Relaxed surfaces of Ba3Te2Sb2MgCd (R3m)

Miller indices refer to the conventional cell with roughly a = 4.8 Å, c = 49.1 Å. A slab's termination, or an adsorbate's site, needn't be the most stable one. Unless it was free, the lattice is the bulk crystal's, which may come from another functional.

A (10-17) slab (9 Ba, 3 Cd, 3 Mg, 6 Sb and 6 Te atoms), relaxed in r2SCAN+rVV10 with the first 9 atoms held:
27
Lattice="4.8429 0 0 -2.4214 19.0503 0 0 0 25.2498" pbc="T T F"
Cd 2.421 10.061 11.498
Sb 0 11.513 12.258
Ba 2.421 14.052 12.368
Te 0 16.546 12.504
Ba 2.421 19.041 12.639
Te 2.421 2.49 12.773
Ba 0 4.982 12.91
Sb 2.421 7.548 13.003
Mg 0 9.019 13.751
Cd 0 7.969 8.664
Sb 2.421 9.411 8.659
Ba 0 11.907 8.832
Te 2.421 14.361 8.849
Te 0 0.268 9.131
Ba 0 16.822 9.069
Ba 2.421 2.735 9.314
Sb 0.001 5.297 9.424
Mg 2.422 6.724 10.226
Cd 0 12.386 15.014
Sb 2.421 13.765 15.914
Ba 0 16.31 15.945
Te 2.422 18.783 16.147
Ba 2.421 2.222 16.208
Te 0 4.691 16.433
Ba 2.421 7.144 16.456
Sb 0.001 9.696 16.569
Mg 2.422 11.112 16.683

A (11-20) slab (15 Ba, 5 Cd, 5 Mg, 10 Sb and 10 Te atoms), relaxed in r2SCAN+rVV10:
45
Lattice="8.3881 0 0 2.796 16.3446 0 0 0 25.4858" pbc="T T F"
Te 2.768 2.085 7.804
Sb 2.873 10.008 7.82
Te 8.423 14.253 7.798
Sb 8.321 6.332 7.91
Ba 2.801 16.336 7.909
Ba 5.493 4.189 7.973
Ba 5.729 12.126 7.958
Mg 2.553 7.278 8.338
Cd 8.637 9.088 8.417
Te 6.992 2.058 10.21
Ba 1.422 4.092 10.248
Ba 9.766 12.218 10.222
Te 4.197 14.261 10.192
Ba 6.993 16.331 10.159
Mg 7.013 7.132 10.348
Cd 4.118 9.286 10.307
Sb 4.229 6.254 10.381
Sb 6.923 10.118 10.415
Te 2.8 2.01 12.743
Ba 5.599 4.071 12.743
Sb 8.394 6.266 12.743
Mg 2.765 7.183 12.743
Cd 8.425 9.196 12.743
Sb 2.784 10.1 12.743
Ba 5.571 12.286 12.743
Te 8.392 14.306 12.743
Ba 2.798 16.324 12.743
Sb 4.229 6.254 15.105
Mg 7.013 7.132 15.138
Sb 6.923 10.118 15.071
Ba 1.422 4.092 15.238
Cd 4.118 9.286 15.179
Te 6.992 2.058 15.276
Ba 9.766 12.218 15.263
Te 4.197 14.261 15.294
Ba 6.993 16.331 15.327
Mg 2.553 7.278 17.148
Cd 8.637 9.088 17.069
Ba 5.493 4.189 17.513
Ba 5.729 12.126 17.527
Sb 8.321 6.332 17.575
Ba 2.801 16.336 17.577
Te 2.768 2.085 17.681
Sb 2.873 10.008 17.666
Te 8.423 14.253 17.688

A (1 0 -1 10) slab (12 Ba, 4 Cd, 4 Mg, 8 Sb and 8 Te atoms), relaxed in r2SCAN+rVV10 with the first 18 atoms held:
36
Lattice="4.8429 0 0 0 21.508 0 0 0 27.151" pbc="T T F"
Sb 2.421 7.503 11.087
Ba 0 4.958 11.424
Mg 0 9.079 11.579
Te 2.421 2.478 11.706
Ba 0 21.5 11.993
Te 2.421 19.017 12.277
Cd 0 12.455 12.37
Ba 0 16.536 12.56
Sb 2.421 14.014 12.877
Sb 0 10.229 14.274
Ba 2.421 7.684 14.612
Mg 2.421 11.805 14.766
Te 0 5.204 14.893
Ba 2.421 2.718 15.18
Te 0 0.235 15.464
Cd 2.421 15.181 15.558
Ba 2.421 19.262 15.747
Sb 0 16.74 16.064
Sb 0 4.734 7.96
Ba 2.421 2.197 8.224
Mg 2.421 5.983 8.523
Te 0 21.18 8.498
Ba 2.421 18.778 8.828
Te 0 16.273 9.055
Ba 2.421 13.912 9.406
Sb 0 11.409 9.632
Cd 2.421 10.002 9.823
Mg 0 14.302 17.429
Sb 2.421 12.885 17.486
Ba 0 10.341 17.766
Te 2.421 7.974 18.114
Ba 0 5.47 18.335
Cd 0 18.371 18.528
Te 2.421 3.063 18.679
Ba 0 0.554 18.928
Sb 2.421 19.541 19.273

A (10-14) slab (18 Ba, 6 Cd, 6 Mg, 12 Sb and 12 Te atoms), relaxed in r2SCAN+rVV10 with the first 20 atoms held:
54
Lattice="9.6858 0 0 0 17.2748 0 0 0 27.7047" pbc="T T F"
Ba 2.421 1.348 11.868
Ba 7.264 1.348 11.868
Te 0 3.764 12.519
Te 4.843 3.764 12.519
Cd 0 11.434 12.85
Cd 4.843 11.434 12.85
Ba 2.421 6.173 13.172
Ba 7.264 6.173 13.172
Sb 0 8.663 13.798
Sb 4.843 8.663 13.798
Sb 2.421 12.696 13.896
Sb 7.264 12.696 13.896
Ba 0 15.157 14.531
Ba 4.843 15.157 14.531
Mg 2.421 9.946 14.837
Mg 7.264 9.946 14.837
Te 2.421 0.293 15.184
Te 7.264 0.293 15.184
Ba 0 2.705 15.836
Ba 4.843 2.705 15.836
Ba -0.001 0.399 7.962
Te 2.377 2.469 8.542
Te 7.308 2.471 8.55
Ba 4.842 4.701 9.174
Ba 0.001 4.814 9.211
Cd 7.275 10.009 9.631
Cd 2.41 10.004 9.652
Sb 7.254 7.256 9.827
Sb 2.432 7.248 9.86
Sb 0.001 11.441 9.929
Sb 4.842 11.4 9.926
Ba 2.477 13.771 10.665
Ba 7.209 13.769 10.664
Mg 4.849 8.457 10.909
Mg 9.679 8.462 10.909
Te 9.685 16.183 11.002
Te 4.845 16.161 11.217
Te 7.263 5.178 16.491
Te 2.422 5.153 16.706
Cd 2.43 12.952 16.775
Cd 7.256 12.958 16.77
Ba 4.896 7.563 17.048
Ba 9.632 7.562 17.047
Sb 2.42 9.969 17.738
Sb 7.265 10 17.741
Sb 4.855 14.084 17.944
Sb 9.673 14.095 17.908
Mg 4.836 11.347 18.145
Mg 0.006 11.355 18.124
Ba 2.421 16.525 18.476
Ba 7.266 16.642 18.515
Te 0.045 1.597 19.164
Te 4.8 1.596 19.156
Ba 2.423 3.66 19.746
